Relaxed point defects in YAl3N4 (Cm)

Each is one defect in a periodic cell, named by the atoms that it adds and removes. Nearby atoms may have rearranged, and its site needn't be the most stable one. Unless it was free, the lattice is the bulk crystal's, which may come from another functional.

One interstitial Au atom (Al24AuN32Y8, net moment 1 μB), relaxed in r2SCAN with the lattice free:
65
Lattice="2.7702 -6.5751 -5.0013 -2.6674 -6.5364 5.0061 -17.6908 0.1309 9.8297" pbc="T T T"
Al 1.459 -8.195 -2.578
Al 1.331 -4.889 -2.527
N -2.038 -6.707 -1.201
Al -2.762 -8.387 -0.456
Al -2.656 -4.914 -0.398
Y -0.151 -3.306 -0.063
Y -0.07 -6.443 -0.03
N -5.869 -6.547 1.179
N -3.073 -1.634 1.437
N -3.052 -11.444 1.472
N -3.055 -8.189 1.466
N -3.165 -4.899 1.468
Al -3.999 -9.8 1.934
Al -4.148 -6.533 2.011
Al -4.155 -3.269 2.01
Al -7.38 -6.525 2.325
Al -1.29 -8.158 2.431
Al -1.24 -4.873 2.353
Al -7.366 -3.256 2.358
Al -6.492 -9.74 2.784
N -7.157 -8.115 3.415
N -7.232 -4.901 3.357
N -6.925 -11.46 3.464
N -7.115 -1.741 3.488
N -10.855 -8.045 3.741
N -4.817 -9.678 3.765
N -10.808 -4.779 3.806
N -4.627 -6.491 3.886
N -4.62 -3.315 3.889
Al -11.817 -6.409 4.125
Al -5.55 -4.896 4.368
Al -5.542 -8.014 4.486
Y -8.78 -11.431 4.817
Y -8.874 -8.164 4.815
Y -8.906 -1.611 4.788
Y -8.848 -4.91 4.908
N -12.559 -6.43 5.948
N -12.522 -3.114 6.048
N -14.814 -8.11 6.09
N -15.013 -4.739 6.125
N -8.545 -9.797 6.199
N -8.346 -6.59 6.179
N -8.468 -3.22 6.159
N -11.879 -9.657 6.394
Al -13.133 -1.479 6.838
Al -12.876 -11.317 6.936
Al -13.114 -8.095 6.85
Al -6.655 -6.554 6.939
Al -13.369 -4.606 6.885
Au -11.072 -5.603 7.009
Al -9.085 -6.69 7.839
N -16.073 -9.716 8.143
N -16.15 -6.432 8.284
N -16.186 -3.104 8.311
N -13.566 -8.029 8.74
N -13.625 -4.722 8.801
Al -14.503 -9.699 9.251
Al -14.491 -6.411 9.302
Al -14.534 -3.094 9.334
Y -17.527 -12.938 9.808
Y -17.532 -9.628 9.794
N -17.544 -7.953 11.125
N -17.306 -4.721 11.174
N -14.644 -6.421 11.365
N -18.859 -6.358 13.123
